Relaxed surfaces of MnTi4S8 (P-3m1)

Miller indices refer to the conventional cell with roughly a = 3.4 Å, c = 23.7 Å. A slab's termination, or an adsorbate's site, needn't be the most stable one. Unless it was free, the lattice is the bulk crystal's, which may come from another functional.

A (0001) slab (1 Mn, 8 S and 4 Ti atoms, net moment 3.3 μB), relaxed in RPBE with the first 7 atoms held:
13
Lattice="3.449 0 0 -1.7245 2.9869 0 0 0 34.9035" pbc="T T F"
S 0 1.991 13.078
Ti 0 0 14.479
S 1.724 0.996 15.887
S 0 1.991 18.807
Ti 0 0 20.168
S 1.724 0.996 21.709
Mn 0 0 23.18
S 0 1.991 5.446
Ti 0 0 6.868
S 1.724 0.996 8.29
S 0 1.991 24.717
Ti 0 0 26.284
S 1.724 0.996 27.664

A (0001) slab (1 Mn, 8 S and 4 Ti atoms, net moment 3.3 μB), relaxed in RPBE with the first 6 atoms held:
13
Lattice="3.449 0 0 -1.7245 2.9869 0 0 0 34.9035" pbc="T T F"
S 0 1.991 4.196
Ti 0 0 5.618
S 1.724 0.996 7.04
S 0 1.991 11.828
Ti 0 0 13.229
S 1.724 0.996 14.637
S 0 1.991 19.45
Ti 0 0 20.827
S 1.724 0.996 22.397
Mn 0 0 23.918
S 0 1.991 25.439
Ti 0 0 27.008
S 1.724 0.996 28.387

A (0001) slab with H added as an adsorbate (1 H, 4 Mn, 32 S and 16 Ti atoms, net moment 13.3 μB), relaxed in RPBE with the first 28 atoms held:
53
Lattice="6.8979 0 0 -3.449 5.9738 0 0 0 34.9035" pbc="T T F"
S 1.724 0.996 5.989
S 5.173 0.996 5.989
S 0 3.983 5.989
S 3.449 3.983 5.989
Ti 0 0 7.37
Ti 3.449 0 7.37
Ti -1.724 2.987 7.37
Ti 1.724 2.987 7.37
S 0 1.991 8.936
S 3.449 1.991 8.936
S -1.724 4.978 8.936
S 1.724 4.978 8.936
Mn 0 0 10.473
Mn 3.449 0 10.473
Mn -1.724 2.987 10.473
Mn 1.724 2.987 10.473
S 1.724 0.996 11.945
S 5.173 0.996 11.945
S 0 3.983 11.945
S 3.449 3.983 11.945
Ti 0 0 13.485
Ti 3.449 0 13.485
Ti -1.724 2.987 13.485
Ti 1.724 2.987 13.485
S 0 1.991 14.846
S 3.449 1.991 14.846
S -1.724 4.978 14.846
S 1.724 4.978 14.846
S 1.725 0.996 19.748
S 5.173 0.996 19.748
S 0 3.983 19.748
S 3.449 3.983 19.748
Ti 0 0 21.171
Ti 3.449 0 21.172
Ti -1.724 2.987 21.171
Ti 1.724 2.987 21.171
S 0 1.991 22.594
S 3.449 1.991 22.594
S -1.725 4.978 22.594
S 1.725 4.978 22.594
S 3.449 3.984 27.47
S 1.706 1.007 27.574
S 5.192 1.007 27.574
S 0 3.963 27.574
Ti 3.449 0.001 28.91
Ti 1.814 3.04 28.96
Ti 5.084 3.04 28.96
Ti 3.449 5.871 28.96
S 0 1.992 30.359
S 3.449 1.997 30.407
S -1.729 4.977 30.407
S 1.729 4.977 30.407
H 0 1.992 31.715

A (0001) slab (4 Mn, 32 S and 16 Ti atoms, net moment 13.3 μB), relaxed in RPBE with the first 28 atoms held:
52
Lattice="6.8979 0 0 -3.449 5.9738 0 0 0 34.9035" pbc="T T F"
S 1.724 0.996 5.989
S 5.173 0.996 5.989
S 0 3.983 5.989
S 3.449 3.983 5.989
Ti 0 0 7.37
Ti 3.449 0 7.37
Ti -1.724 2.987 7.37
Ti 1.724 2.987 7.37
S 0 1.991 8.936
S 3.449 1.991 8.936
S -1.724 4.978 8.936
S 1.724 4.978 8.936
Mn 0 0 10.473
Mn 3.449 0 10.473
Mn -1.724 2.987 10.473
Mn 1.724 2.987 10.473
S 1.724 0.996 11.945
S 5.173 0.996 11.945
S 0 3.983 11.945
S 3.449 3.983 11.945
Ti 0 0 13.485
Ti 3.449 0 13.485
Ti -1.724 2.987 13.485
Ti 1.724 2.987 13.485
S 0 1.991 14.846
S 3.449 1.991 14.846
S -1.724 4.978 14.846
S 1.724 4.978 14.846
S 1.724 0.978 19.671
S 5.173 0.978 19.671
S 0 3.965 19.671
S 3.449 3.965 19.671
Ti 1.724 2.97 21.095
Ti 5.173 2.97 21.095
Ti 0 5.957 21.095
Ti 3.449 5.957 21.095
S 0 1.974 22.516
S 3.449 1.974 22.516
S -1.724 4.961 22.516
S 1.724 4.961 22.516
S 1.725 1.001 27.357
S 5.173 1.001 27.357
S 0 3.988 27.357
S 3.449 3.988 27.357
Ti 0 0.005 28.779
Ti 3.449 0.005 28.78
Ti -1.724 2.992 28.779
Ti 1.724 2.992 28.779
S 0 1.997 30.202
S 3.449 1.997 30.202
S -1.724 4.984 30.202
S 1.724 4.984 30.202

A (0001) slab with N added as an adsorbate (4 Mn, 1 N, 32 S and 16 Ti atoms, net moment 14 μB), relaxed in RPBE with the first 24 atoms held:
53
Lattice="6.8979 0 0 -3.449 5.9738 0 0 0 34.9035" pbc="T T F"
S 0 1.991 4.196
S 3.449 1.991 4.196
S -1.724 4.978 4.196
S 1.724 4.978 4.196
Ti 0 0 5.618
Ti 3.449 0 5.618
Ti -1.724 2.987 5.618
Ti 1.724 2.987 5.618
S 1.724 0.996 7.04
S 5.173 0.996 7.04
S 0 3.983 7.04
S 3.449 3.983 7.04
S 0 1.991 11.828
S 3.449 1.991 11.828
S -1.724 4.978 11.828
S 1.724 4.978 11.828
Ti 0 0 13.229
Ti 3.449 0 13.229
Ti -1.724 2.987 13.229
Ti 1.724 2.987 13.229
S 1.724 0.996 14.637
S 5.173 0.996 14.637
S 0 3.983 14.637
S 3.449 3.983 14.637
S 3.671 2.124 19.347
S -1.504 5.105 19.339
S 1.95 5.104 19.347
S 0.226 2.122 19.353
Ti 0.225 0.128 20.726
Ti 3.671 0.128 20.713
Ti -1.501 3.117 20.726
Ti 1.947 3.115 20.74
S 1.95 1.115 22.293
S 5.394 1.123 22.294
S 0.217 4.118 22.293
S 3.679 4.116 22.304
Mn 0.217 0.115 23.846
Mn 3.676 0.131 23.831
Mn -1.516 3.117 23.846
Mn 1.965 3.126 23.833
S 0.251 2.136 25.304
S 3.658 2.102 25.377
S -1.472 5.124 25.414
S 1.925 5.104 25.377
Ti 1.974 3.131 26.908
Ti 0.218 0.098 26.972
Ti -1.531 3.127 26.972
Ti 3.814 0.211 27.253
N 5.6 1.242 27.564
S 1.876 1.138 28.34
S 0.199 4.042 28.34
S 3.676 4.113 28.341
S 5.04 0.919 29.17

A (0001) slab (4 Mn, 32 S and 16 Ti atoms, net moment 13.4 μB), relaxed in RPBE with the first 24 atoms held:
52
Lattice="6.8979 0 0 -3.449 5.9738 0 0 0 34.9035" pbc="T T F"
S 0 1.991 4.196
S 3.449 1.991 4.196
S -1.724 4.978 4.196
S 1.724 4.978 4.196
Ti 0 0 5.618
Ti 3.449 0 5.618
Ti -1.724 2.987 5.618
Ti 1.724 2.987 5.618
S 1.724 0.996 7.04
S 5.173 0.996 7.04
S 0 3.983 7.04
S 3.449 3.983 7.04
S 0 1.991 11.828
S 3.449 1.991 11.828
S -1.724 4.978 11.828
S 1.724 4.978 11.828
Ti 0 0 13.229
Ti 3.449 0 13.229
Ti -1.724 2.987 13.229
Ti 1.724 2.987 13.229
S 1.724 0.996 14.637
S 5.173 0.996 14.637
S 0 3.983 14.637
S 3.449 3.983 14.637
S 0.242 2.131 19.588
S 3.691 2.131 19.586
S -1.483 5.118 19.586
S 1.966 5.118 19.586
Ti 0.242 0.139 20.965
Ti 3.69 0.139 20.964
Ti -1.483 3.127 20.965
Ti 1.967 3.127 20.965
S 1.966 1.135 22.535
S 5.415 1.135 22.534
S 0.242 4.122 22.535
S 3.69 4.122 22.536
Mn 0.242 0.14 24.057
Mn 3.691 0.14 24.057
Mn -1.483 3.126 24.057
Mn 1.965 3.126 24.057
S 0.241 2.131 25.58
S 3.69 2.131 25.578
S -1.483 5.117 25.578
S 1.966 5.117 25.578
Ti 0.242 0.139 27.148
Ti 3.692 0.14 27.145
Ti -1.484 3.127 27.148
Ti 1.967 3.127 27.147
S 1.967 1.135 28.526
S 5.415 1.135 28.527
S 0.242 4.123 28.526
S 3.691 4.122 28.528

A (0001) slab with H added as an adsorbate (1 H, 3 Mn, 24 S and 12 Ti atoms, net moment 9.9 μB), relaxed in RPBE with the first 30 atoms held:
40
Lattice="0 5.9738 0 -5.1734 2.9869 0 0 0 34.9035" pbc="T T F"
S -1.724 0.996 5.989
S -3.449 3.983 5.989
S 0 3.983 5.989
Ti 0 0 7.37
Ti -1.724 2.987 7.37
Ti -3.449 5.974 7.37
S -3.449 1.991 8.936
S 0 1.991 8.936
S -1.724 4.978 8.936
Mn 0 0 10.473
Mn -1.724 2.987 10.473
Mn -3.449 5.974 10.473
S -1.724 0.996 11.945
S -3.449 3.983 11.945
S 0 3.983 11.945
Ti 0 0 13.485
Ti -1.724 2.987 13.485
Ti -3.449 5.974 13.485
S -3.449 1.991 14.846
S 0 1.991 14.846
S -1.724 4.978 14.846
S -1.724 0.996 17.766
S -3.449 3.983 17.766
S 0 3.983 17.766
Ti 0 0 19.174
Ti -1.724 2.987 19.174
Ti -3.449 5.974 19.174
S -3.449 1.991 20.576
S 0 1.991 20.576
S -1.724 4.978 20.576
S -3.272 3.934 25.24
S -1.449 0.941 25.304
S -4.942 6.839 25.304
Ti -1.667 3.007 26.581
Ti -3.15 5.985 26.713
Ti -4.987 8.776 26.713
S -3.187 1.917 28.148
S -1.483 4.869 28.148
S -4.705 4.761 28.369
H -0.69 2.444 28.664

A (0001) slab with H added as an adsorbate (1 H, 3 Mn, 24 S and 12 Ti atoms, net moment 9.9 μB), relaxed in RPBE with the first 30 atoms held:
40
Lattice="0 5.9738 0 -5.1734 2.9869 0 0 0 34.9035" pbc="T T F"
S -1.724 0.996 5.989
S -3.449 3.983 5.989
S 0 3.983 5.989
Ti 0 0 7.37
Ti -1.724 2.987 7.37
Ti -3.449 5.974 7.37
S -3.449 1.991 8.936
S 0 1.991 8.936
S -1.724 4.978 8.936
Mn 0 0 10.473
Mn -1.724 2.987 10.473
Mn -3.449 5.974 10.473
S -1.724 0.996 11.945
S -3.449 3.983 11.945
S 0 3.983 11.945
Ti 0 0 13.485
Ti -1.724 2.987 13.485
Ti -3.449 5.974 13.485
S -3.449 1.991 14.846
S 0 1.991 14.846
S -1.724 4.978 14.846
S -1.724 0.996 17.766
S -3.449 3.983 17.766
S 0 3.983 17.766
Ti 0 0 19.174
Ti -1.724 2.987 19.174
Ti -3.449 5.974 19.174
S -3.449 1.991 20.576
S 0 1.991 20.576
S -1.724 4.978 20.576
S 0 3.792 25.393
S -3.502 3.884 25.393
S -1.671 6.871 25.393
Ti -1.868 2.94 26.782
Ti 0 5.679 26.782
Ti -3.305 5.927 26.782
S 0 1.862 28.156
S -1.724 4.849 28.272
S -3.449 7.835 28.272
H 0 1.863 29.509

A (0001) slab (3 Mn, 24 S and 12 Ti atoms, net moment 9.9 μB), relaxed in RPBE with the first 30 atoms held:
39
Lattice="0 5.9738 0 -5.1734 2.9869 0 0 0 34.9035" pbc="T T F"
S -1.724 0.996 5.989
S -3.449 3.983 5.989
S 0 3.983 5.989
Ti 0 0 7.37
Ti -1.724 2.987 7.37
Ti -3.449 5.974 7.37
S -3.449 1.991 8.936
S 0 1.991 8.936
S -1.724 4.978 8.936
Mn 0 0 10.473
Mn -1.724 2.987 10.473
Mn -3.449 5.974 10.473
S -1.724 0.996 11.945
S -3.449 3.983 11.945
S 0 3.983 11.945
Ti 0 0 13.485
Ti -1.724 2.987 13.485
Ti -3.449 5.974 13.485
S -3.449 1.991 14.846
S 0 1.991 14.846
S -1.724 4.978 14.846
S -1.724 0.996 17.766
S -3.449 3.983 17.766
S 0 3.983 17.766
Ti 0 0 19.174
Ti -1.724 2.987 19.174
Ti -3.449 5.974 19.174
S -3.449 1.991 20.576
S 0 1.991 20.576
S -1.724 4.978 20.576
S -3.445 3.866 25.328
S 0 3.873 25.328
S -1.729 6.853 25.328
Ti 0 5.861 26.75
Ti -1.723 2.871 26.75
Ti -3.451 5.858 26.75
S 0 1.877 28.17
S -1.724 4.864 28.174
S -3.449 7.851 28.174

A (0001) slab (1 Mn, 8 S and 4 Ti atoms, net moment 3.1 μB), relaxed in r2SCAN with the first 6 atoms held:
13
Lattice="3.449 0 0 -1.7245 2.9869 0 0 0 34.8939" pbc="T T F"
S 0 1.991 5.864
Ti 0 0 7.256
S 1.724 0.996 8.648
S 0 1.991 11.804
Ti 0 0 13.189
S 1.724 0.996 14.581
S 0 1.991 17.727
Ti 0 0 19.055
S 1.724 0.996 20.62
Mn 0 0 22.147
S 0 1.991 23.672
Ti 0 0 25.233
S 1.724 0.996 26.566

A (0001) slab with H added as an adsorbate (1 H, 4 Mn, 32 S and 16 Ti atoms, net moment 12.4 μB), relaxed in r2SCAN with the first 28 atoms held:
53
Lattice="6.8979 0 0 -3.449 5.9738 0 0 0 34.8939" pbc="T T F"
S 1.724 0.996 6.069
S 5.173 0.996 6.069
S 0 3.983 6.069
S 3.449 3.983 6.069
Ti 0 0 7.403
Ti 3.449 0 7.403
Ti -1.724 2.987 7.403
Ti 1.724 2.987 7.403
S 0 1.991 8.963
S 3.449 1.991 8.963
S -1.724 4.978 8.963
S 1.724 4.978 8.963
Mn 0 0 10.492
Mn 3.449 0 10.492
Mn -1.724 2.987 10.492
Mn 1.724 2.987 10.492
S 1.724 0.996 12.005
S 5.173 0.996 12.005
S 0 3.983 12.005
S 3.449 3.983 12.005
Ti 0 0 13.559
Ti 3.449 0 13.559
Ti -1.724 2.987 13.559
Ti 1.724 2.987 13.559
S 0 1.991 14.884
S 3.449 1.991 14.884
S -1.724 4.978 14.884
S 1.724 4.978 14.884
S 1.725 0.996 18.005
S 5.173 0.996 18.005
S 0 3.983 18.005
S 3.449 3.983 18.005
Ti 0 0 19.4
Ti 3.449 0 19.399
Ti -1.724 2.987 19.4
Ti 1.724 2.987 19.4
S 0 1.991 20.791
S 3.449 1.991 20.792
S -1.724 4.979 20.792
S 1.724 4.979 20.792
S 3.449 3.983 23.847
S 1.706 1.006 23.952
S 5.192 1.006 23.952
S 0 3.961 23.952
Ti 3.449 0 25.265
Ti 1.812 3.037 25.302
Ti 5.086 3.037 25.302
Ti 3.449 5.873 25.302
S 0 1.991 26.678
S 3.449 1.996 26.724
S -1.728 4.976 26.724
S 1.728 4.976 26.724
H 0 1.991 28.022
